Relaxed surfaces of Mg2PdO4 (Imma)

Miller indices refer to the conventional cell with roughly a = 6.0 Å, b = 6.1 Å, c = 8.6 Å. A slab's termination, or an adsorbate's site, needn't be the most stable one. Unless it was free, the lattice is the bulk crystal's, which may come from another functional.

A (001) slab (12 Mg, 24 O and 6 Pd atoms), relaxed in r2SCAN with the first 14 atoms held:
42
Lattice="5.9275 0 0 0 6.0431 0 0 0 25.9095" pbc="T T F"
Mg 2.964 1.511 11.42
O 0 3.138 12.212
O 0 5.926 12.212
Mg 1.482 4.532 12.335
Mg 4.446 4.532 12.335
O 2.964 3.138 12.459
O 2.964 5.926 12.459
Mg 0 1.511 13.251
O 1.621 4.532 14.441
O 4.306 4.532 14.441
Pd 2.964 0 14.465
O 1.621 1.511 14.49
O 4.306 1.511 14.49
Pd 2.964 3.022 14.465
O 2.965 0.001 7.919
O 2.965 3.021 7.919
Mg 1.593 1.511 8.146
Mg 4.336 1.511 8.146
O 0.001 0.004 8.168
O 0.001 3.018 8.168
Mg 1.603 4.532 8.18
Mg 4.326 4.532 8.179
Pd 0 0.001 10.225
O 1.344 1.511 10.182
O 4.585 1.511 10.182
Pd 0 3.02 10.225
O 1.308 4.532 10.213
O 4.62 4.532 10.213
Mg 0 4.532 15.662
O 2.964 0.091 16.464
O 2.964 2.93 16.464
Mg 1.539 1.511 16.625
Mg 4.389 1.511 16.625
O 0 0.141 16.679
O 0 2.88 16.679
Mg 2.964 4.532 17.612
Pd 0.001 0.001 18.618
Pd 0.001 3.021 18.618
O 1.277 1.511 18.655
O 4.652 1.511 18.655
O 1.29 4.532 18.682
O 4.639 4.532 18.682

A (110) slab (24 Mg, 48 O and 12 Pd atoms), relaxed in r2SCAN:
84
Lattice="8.4649 0 0 0 8.5192 0 0 0 27.015" pbc="T T F"
Mg 2.535 6.132 8.033
O 4.159 1.907 8.121
O 0.235 6.263 8.065
O 6.644 4.383 8.222
O 4.473 6.476 8.202
O 2.327 8.338 8.194
Mg 2.186 1.958 8.304
O 0.208 2.294 8.295
Pd 0.107 4.24 8.296
O 2.17 4.157 8.311
Mg 6.583 6.377 8.259
Pd 4.318 8.492 8.32
O 6.317 8.474 8.404
Mg 5.506 2.993 9.043
Mg 0.96 7.498 9.386
O 0.258 4.229 10.248
O 2.36 6.24 10.193
Mg 0.046 2.146 10.326
O 2.124 2.213 10.313
Pd 2.274 4.204 10.317
Mg 4.457 6.279 10.282
O 6.465 6.519 10.259
O 4.434 8.395 10.265
Pd 6.439 0.007 10.378
O 6.469 2.011 10.445
O 4.273 4.204 10.421
O 8.414 0.125 10.51
Mg 3.34 1.21 11.406
Mg 7.541 5.442 11.423
O 2.383 4.299 12.346
O 4.328 6.256 12.3
O 6.597 0.045 12.436
O 0.04 2.028 12.41
Pd 4.393 4.241 12.441
Mg 2.304 6.405 12.371
Pd 0.147 0.026 12.484
Mg 6.472 2.12 12.485
O 6.406 4.208 12.535
O 0.284 6.532 12.468
O 2.181 8.51 12.543
O 4.442 2.244 12.601
Mg 1.271 3.04 13.503
Mg 5.446 7.3 13.512
O 2.275 6.504 14.414
O 6.433 2.272 14.547
O 4.535 4.251 14.472
Pd 6.57 4.286 14.531
Mg 0.245 6.379 14.53
O 0.311 8.468 14.48
Mg 4.413 2.146 14.644
O 0.119 4.305 14.579
O 6.676 6.288 14.605
Pd 2.324 8.5 14.574
O 4.333 0.04 14.669
O 2.389 1.996 14.715
Mg 7.641 1.183 15.592
Mg 3.376 5.469 15.609
O 6.768 4.385 16.505
Pd 0.277 4.266 16.637
O 0.247 6.271 16.57
O 2.444 8.464 16.594
Mg 2.259 2.019 16.733
O 2.282 4.135 16.75
Mg 6.67 6.405 16.689
O 4.592 6.472 16.702
Pd 4.442 8.464 16.698
O 4.356 1.981 16.822
O 0.252 2.26 16.756
O 6.458 8.488 16.767
Mg 5.756 3.238 17.629
Mg 1.21 7.252 17.972
O 0.4 4.214 18.611
Pd 2.398 4.233 18.695
Mg 4.53 6.218 18.711
O 6.508 6.554 18.72
O 4.547 8.416 18.704
Pd 6.609 8.5 18.719
O 0.072 0.123 18.793
Mg 0.133 2.117 18.756
O 2.243 2.216 18.813
O 4.389 4.079 18.821
O 6.481 2.004 18.95
O 2.557 6.167 18.894
Mg 4.181 1.872 18.982

A (101) slab (24 Mg, 48 O and 12 Pd atoms), relaxed in r2SCAN:
84
Lattice="6.0048 0 0 -0.0768 10.4446 0 0 0 28.9169" pbc="T T F"
Mg 2.947 6.919 7.34
O 4.333 6.159 8.333
O 2.912 8.546 8.285
Mg 2.91 10.439 8.325
O 1.367 0.858 8.446
O 1.553 6.138 8.404
O 4.629 0.943 8.517
O 5.953 3.345 8.452
O 3.081 3.542 8.533
O 0.003 8.736 8.52
Mg 5.897 5.172 8.733
Mg 1.478 2.56 9.443
Pd 0.01 0.005 9.559
Pd 4.516 2.611 9.563
Pd 2.985 5.215 9.57
Pd 1.439 7.846 9.551
Mg 4.449 7.871 9.558
O -0.026 7.026 10.637
O 2.926 6.959 10.646
O 5.973 1.712 10.667
O 2.983 1.876 10.723
O 1.582 4.342 10.681
O 4.449 4.378 10.655
O 1.356 9.484 10.684
O 4.505 9.504 10.703
Mg 3.081 0.072 11.382
Mg 0.094 5.28 11.51
Mg 2.948 3.447 11.981
Mg 5.89 8.695 11.977
Mg 5.851 1.662 12.67
Mg 2.825 6.887 12.672
O 1.52 2.648 13.348
O 4.292 2.639 13.307
O 2.872 5.044 13.299
O 1.232 7.829 13.266
O 4.495 7.847 13.318
O 5.845 10.264 13.278
O 2.994 0.001 13.383
O 5.946 5.205 13.439
Mg 1.377 9.538 14.434
Pd 4.368 9.54 14.436
Pd 2.926 1.704 14.458
Pd 1.407 4.311 14.481
Mg 4.398 4.314 14.483
Pd 5.89 6.926 14.458
O 2.857 3.406 15.534
O 5.833 8.646 15.477
O 1.559 0.768 15.61
O 4.331 0.759 15.569
O 5.934 3.588 15.639
O 1.28 6.005 15.599
O 2.903 8.808 15.618
O 4.542 6.022 15.651
Mg 0 1.745 16.247
Mg 2.949 6.964 16.245
Mg 5.889 5.156 16.94
Mg 2.827 10.405 16.936
Mg 5.681 8.571 17.407
Mg 2.771 3.335 17.535
O 2.868 1.531 18.194
O 5.883 1.695 18.25
O 1.27 4.347 18.214
O 4.419 4.368 18.233
O 4.193 9.51 18.236
O 5.8 6.826 18.28
O 2.849 6.893 18.271
O 1.326 9.474 18.262
Pd 2.79 8.637 19.347
Pd 1.335 0.796 19.354
Pd 5.841 3.402 19.358
Mg 1.325 5.981 19.359
Pd 4.336 6.006 19.365
Mg 4.373 0.847 19.474
Mg 5.882 8.679 20.184
O 1.223 2.464 20.399
O 5.771 5.116 20.397
O 2.693 10.31 20.384
O 5.903 0.062 20.465
O 4.484 2.549 20.471
O 4.221 7.714 20.512
Mg 2.864 3.412 20.592
O 2.862 5.305 20.632
O 1.442 7.692 20.583
Mg 2.828 6.932 21.576

A (211) slab (20 Mg, 40 O and 10 Pd atoms), relaxed in r2SCAN with the first 24 atoms held:
70
Lattice="6.0048 0 0 3.0024 10.004 0 0 0 26.9939" pbc="T T F"
Mg 4.72 6.771 11.22
Mg 3.118 3.685 11.493
Pd 6.12 3.685 11.493
Mg 7.621 8.687 11.493
Mg 1.515 0.599 11.766
O 4.68 2.361 12.001
O 1.597 2.492 12.14
O 3.041 7.322 12.24
O 6.276 7.336 12.214
Pd 7.64 5.966 12.763
O 3 4.597 13.312
O 6.235 4.611 13.286
O 7.679 9.441 13.386
O 4.596 9.572 13.525
Mg 4.758 1.33 13.76
Mg 1.655 3.246 14.033
Pd 3.156 8.248 14.033
Mg 6.158 8.248 14.033
Mg 4.556 5.162 14.306
O 7.72 6.924 14.541
O 4.638 7.055 14.68
O 3.079 1.881 14.78
O 6.315 1.895 14.754
Pd 1.674 0.525 15.303
O 5.912 8.172 7.241
Pd 4.877 6.724 7.838
O 6.027 5.242 8.205
O 1.545 0.268 8.321
O 3.37 5.483 8.261
O 4.48 0.436 8.479
Mg 1.657 2.031 8.924
Pd 6.064 9.143 8.923
Mg 4.57 4.139 9.007
Mg 3.048 9.204 8.979
Mg 7.68 6 9.116
O 4.554 7.815 9.439
O 7.591 7.924 9.522
O 3.251 2.781 9.625
O 5.989 2.754 9.684
Pd 4.585 1.387 10.217
O 5.954 0.041 10.794
O 3.18 0.066 10.76
O 4.65 4.877 10.865
O 1.561 5.013 10.975
O 3.284 9.177 15.825
O 1.676 4.007 15.928
O 6.062 9.185 15.872
O 4.651 4.078 16.008
Mg 1.856 5.904 16.3
Pd 3.166 2.827 16.543
Mg 6.142 2.765 16.629
Mg 4.73 7.885 16.597
Mg 7.652 9.635 16.914
O 1.72 1.493 17.058
O 3.433 6.519 17.217
O 6.177 6.504 17.294
O 4.548 1.55 17.374
Pd 4.744 5.136 17.79
O 3.269 3.94 18.2
O 5.951 3.628 18.539
O 4.811 8.637 18.621
O 7.734 8.619 18.622
Mg 2.191 0.547 18.765
Mg 3.213 7.315 19.048
Mg 4.347 2.55 19.106
Pd 6.329 7.294 19.065
Mg 1.672 4.012 19.401
O 4.804 6.069 19.525
O 7.736 6.053 19.674
O 2.567 2.118 19.813
